Relaxed structures: P213 RuGe(110) on Fd-3m Si(110)

2 cells of RuGe(110) on 3 of Si(110), with [1-10] along [1-1-2]; the film is strained by −2.9% and −2.9% in the plane and +2.6% along its normal. The learned potential PET-MAD placed the film on the substrate, for up to three pairs of terminations. DFT then relaxed up to 6 Å on each side of the interface, with the rest of the substrate held and the rest of the film rigid, and the same atoms of each slab alone.

The interface (56 Ge, 6 H, 56 Ru and 72 Si atoms), relaxed in r2SCAN+rVV10:
190
Lattice="3.8403 5.431 0 -7.6806 5.431 0 0 0 60.48" pbc="T T F"
H 0.008 2.223 6.605
H -5.749 4.58 6.605
H -1.909 4.58 6.605
H 1.932 4.58 6.605
H -3.832 7.654 6.605
H 0.008 7.654 6.605
Si 0.008 1.355 7.821
Si -5.753 5.451 7.82
Si -1.913 5.451 7.82
Si 1.927 5.451 7.82
Si -3.832 6.786 7.821
Si 0.008 6.786 7.821
Si -3.835 2.723 9.721
Si 0.006 2.723 9.721
Si -5.754 4.077 9.719
Si -1.914 4.077 9.719
Si 1.927 4.077 9.719
Si -3.835 8.154 9.721
Si 0.004 1.359 11.633
Si -5.758 5.435 11.635
Si -1.918 5.435 11.635
Si 1.922 5.435 11.635
Si -3.836 6.79 11.633
Si 0.004 6.79 11.633
Si -3.84 2.716 13.548
Si 0 2.716 13.548
Si -5.76 4.073 13.548
Si -1.92 4.073 13.548
Si 1.92 4.073 13.548
Si -3.84 8.146 13.548
Si 0 1.358 15.468
Si -5.76 5.431 15.468
Si -1.92 5.431 15.468
Si 1.92 5.431 15.468
Si -3.84 6.789 15.468
Si 0 6.789 15.468
Si -3.84 2.716 17.388
Si 0 2.716 17.388
Si -5.76 4.073 17.388
Si -1.92 4.073 17.388
Si 1.92 4.073 17.388
Si -3.84 8.146 17.388
Si 0 1.358 19.308
Si -5.76 5.431 19.308
Si -1.92 5.431 19.308
Si 1.92 5.431 19.308
Si -3.84 6.789 19.308
Si 0 6.789 19.308
Si -3.84 2.716 21.228
Si 0 2.716 21.228
Si -5.76 4.073 21.228
Si -1.92 4.073 21.228
Si 1.92 4.073 21.228
Si -3.84 8.146 21.228
Si 0 1.358 23.148
Si -5.76 5.431 23.148
Si -1.92 5.431 23.148
Si 1.92 5.431 23.148
Si -3.84 6.789 23.148
Si 0 6.789 23.148
Si -3.851 8.196 25.005
Si -3.838 2.717 25.059
Si -0.018 2.676 25.128
Si -5.761 4.094 25.073
Si -1.911 4.064 25.088
Si 1.882 4.081 25.082
Si -3.853 6.761 26.83
Si -5.755 5.436 27.041
Si -1.92 5.447 27.002
Si -0.033 6.869 27.044
Si -0.043 1.334 27.117
Si 1.837 5.379 27.056
Si -1.309 8.644 28.096
Si -3.617 8.353 28.488
Si 2.003 4.001 29.014
Si -2.423 4.604 29.14
Si -0.133 2.098 29.387
Si -4.673 5.154 29.358
Ge 0.212 7.394 29.743
Ge -3.435 10.523 30.029
Ru -1.964 8.525 30.45
Ge -0.347 5.025 30.65
Ru 1.939 5.772 30.623
Ru -1.734 3.046 30.743
Ge -4.192 7.601 30.738
Ru 1.272 3.078 31.189
Ru -2.486 5.781 31.401
Ru -5.431 5.721 31.49
Ge -0.224 1.422 32.244
Ge -3.891 4.024 32.262
Ru -0.069 7.08 32.356
Ru -3.929 9.757 32.369
Ge 1.454 4.95 32.945
Ge -2.356 7.722 32.95
Ge -5.322 7.715 33.446
Ge -1.447 4.998 33.483
Ge -2.305 2.273 34.069
Ru -0.038 3.079 34.067
Ge -6.15 4.988 34.075
Ru -3.888 5.793 34.068
Ru 3.234 5.8 34.902
Ru -0.602 8.515 34.912
Ru 0.349 5.767 34.986
Ru -3.499 8.483 34.984
Ge 1.855 4.04 35.829
Ru -2.034 4.348 35.837
Ge -1.985 6.755 35.829
Ru -5.875 7.064 35.837
Ge -0.495 2.3 36.407
Ge -4.336 5.016 36.407
Ge 0.457 7.726 36.989
Ge -3.383 10.442 36.989
Ge -0.362 4.939 37.562
Ru 1.869 5.8 37.565
Ge -4.202 7.654 37.562
Ru -1.972 8.516 37.565
Ru 1.346 3.071 38.408
Ru -2.494 5.786 38.408
Ru -1.568 3.045 38.493
Ru -5.408 5.76 38.493
Ge -0.065 1.325 39.342
Ge -3.905 4.04 39.342
Ru -0.114 7.064 39.35
Ru -3.954 9.779 39.35
Ge 1.425 5.016 39.921
Ge -2.416 7.731 39.921
Ge -1.463 5.011 40.503
Ge -5.303 7.726 40.503
Ge -2.282 2.224 41.075
Ru -0.052 3.085 41.079
Ge -6.122 4.939 41.075
Ru -3.892 5.8 41.079
Ru 3.266 5.786 41.921
Ru -0.574 8.502 41.921
Ru 0.353 5.76 42.007
Ru -3.488 8.476 42.007
Ge 1.855 4.04 42.855
Ru -2.034 4.348 42.863
Ge -1.985 6.755 42.855
Ru -5.875 7.064 42.863
Ge -0.495 2.3 43.434
Ge -4.336 5.016 43.434
Ge 0.457 7.726 44.016
Ge -3.383 10.442 44.016
Ge -0.362 4.939 44.589
Ru 1.869 5.8 44.592
Ge -4.202 7.654 44.589
Ru -1.972 8.516 44.592
Ru 1.346 3.071 45.434
Ru -2.494 5.786 45.434
Ru -1.568 3.045 45.52
Ru -5.408 5.76 45.52
Ge -0.065 1.325 46.369
Ge -3.905 4.04 46.369
Ru -0.114 7.064 46.377
Ru -3.954 9.779 46.377
Ge 1.425 5.016 46.947
Ge -2.416 7.731 46.947
Ge -1.463 5.011 47.53
Ge -5.303 7.726 47.53
Ge -2.282 2.224 48.102
Ru -0.052 3.085 48.105
Ge -6.122 4.939 48.102
Ru -3.892 5.8 48.105
Ru 3.246 5.795 48.929
Ru -0.595 8.511 48.929
Ru 0.342 5.764 49.016
Ru -3.498 8.48 49.016
Ge 1.814 4.007 49.875
Ru -1.998 4.327 49.885
Ge -2.026 6.722 49.875
Ru -5.838 7.043 49.885
Ge -0.443 2.317 50.5
Ge -4.283 5.033 50.5
Ge 0.449 7.704 50.971
Ge -3.391 10.42 50.971
Ru 1.863 5.804 51.53
Ru -1.977 8.52 51.53
Ge -0.424 4.955 51.828
Ge -4.264 7.67 51.828
Ru 1.269 3.15 52.429
Ru -2.571 5.866 52.429
Ru -1.643 2.975 52.529
Ru -5.484 5.69 52.529
Ru -0.103 7.045 53.294
Ru -3.943 9.76 53.294
Ge 0.005 1.315 53.373
Ge -3.836 4.03 53.373
Ge 1.479 5.175 53.935
Ge -2.362 7.891 53.935

The strained slab of P213 RuGe(110) alone (56 Ge and 56 Ru atoms), relaxed in r2SCAN+rVV10:
112
Lattice="3.8403 5.431 0 -7.6806 5.431 0 0 0 38.4" pbc="T T F"
Ge 0.289 7.689 7.237
Ge -3.552 10.405 7.237
Ge -0.455 4.938 7.71
Ge -4.295 7.654 7.71
Ru 1.797 5.803 7.917
Ru -2.043 8.519 7.917
Ru 1.249 3.2 8.661
Ru -2.591 5.916 8.661
Ru -1.737 3.162 8.807
Ru -5.578 5.878 8.807
Ge -0.19 1.371 9.316
Ge -4.031 4.087 9.316
Ru -0.202 7.091 9.665
Ru -4.042 9.806 9.665
Ge 1.369 5.075 10.2
Ge -2.471 7.791 10.2
Ge -1.508 5.005 10.656
Ge -5.348 7.721 10.656
Ge -2.378 2.322 11.292
Ru -0.098 3.063 11.299
Ge -6.219 5.038 11.292
Ru -3.939 5.778 11.299
Ru 3.151 5.812 12.163
Ru -0.69 8.527 12.163
Ru 0.263 5.784 12.253
Ru -3.577 8.5 12.253
Ge 1.772 4.042 13.063
Ru -2.118 4.351 13.071
Ge -2.069 6.758 13.063
Ru -5.958 7.066 13.071
Ge -0.579 2.303 13.642
Ge -4.419 5.019 13.642
Ge 0.373 7.729 14.224
Ge -3.467 10.444 14.224
Ge -0.445 4.941 14.797
Ru 1.785 5.803 14.8
Ge -4.286 7.657 14.797
Ru -2.055 8.518 14.8
Ru 1.262 3.073 15.642
Ru -2.578 5.789 15.642
Ru -1.651 3.047 15.728
Ru -5.492 5.763 15.728
Ge -0.149 1.327 16.576
Ge -3.989 4.042 16.576
Ru -0.198 7.066 16.584
Ru -4.038 9.782 16.584
Ge 1.341 5.019 17.155
Ge -2.499 7.734 17.155
Ge -1.547 5.013 17.737
Ge -5.387 7.729 17.737
Ge -2.365 2.226 18.31
Ru -0.135 3.087 18.313
Ge -6.206 4.941 18.31
Ru -3.976 5.803 18.313
Ru 0.269 5.763 19.241
Ru 3.182 5.789 19.155
Ru -3.571 8.478 19.241
Ru -0.658 8.504 19.155
Ge 1.772 4.042 20.09
Ru -2.118 4.351 20.098
Ge -2.069 6.758 20.09
Ru -5.958 7.066 20.098
Ge -0.579 2.303 20.669
Ge -4.419 5.019 20.669
Ge 0.373 7.729 21.251
Ge -3.467 10.444 21.251
Ge -0.445 4.941 21.823
Ru 1.785 5.803 21.827
Ge -4.286 7.657 21.823
Ru -2.055 8.518 21.827
Ru 1.262 3.073 22.669
Ru -2.578 5.789 22.669
Ru -1.651 3.047 22.755
Ru -5.492 5.763 22.755
Ge -0.149 1.327 23.603
Ge -3.989 4.042 23.603
Ru -0.198 7.066 23.611
Ru -4.038 9.782 23.611
Ge 1.341 5.019 24.182
Ge -2.499 7.734 24.182
Ge -1.547 5.013 24.764
Ge -5.387 7.729 24.764
Ge -2.365 2.226 25.337
Ru -0.135 3.087 25.34
Ge -6.206 4.941 25.337
Ru -3.976 5.803 25.34
Ru 3.162 5.798 26.164
Ru -0.678 8.513 26.164
Ru 0.258 5.767 26.251
Ru -3.582 8.482 26.251
Ge 1.73 4.009 27.11
Ru -2.082 4.33 27.12
Ge -2.11 6.725 27.11
Ru -5.922 7.045 27.12
Ge -0.526 2.32 27.735
Ge -4.367 5.035 27.735
Ge 0.365 7.707 28.206
Ge -3.475 10.422 28.206
Ru 1.779 5.807 28.765
Ru -2.061 8.522 28.765
Ge -0.508 4.957 29.063
Ge -4.348 7.673 29.063
Ru 1.185 3.153 29.664
Ru -2.655 5.868 29.664
Ru -1.727 2.977 29.764
Ru -5.567 5.693 29.764
Ru -0.187 7.047 30.528
Ru -4.027 9.763 30.528
Ge -0.079 1.317 30.607
Ge -3.919 4.033 30.607
Ge 1.395 5.178 31.169
Ge -2.445 7.893 31.169
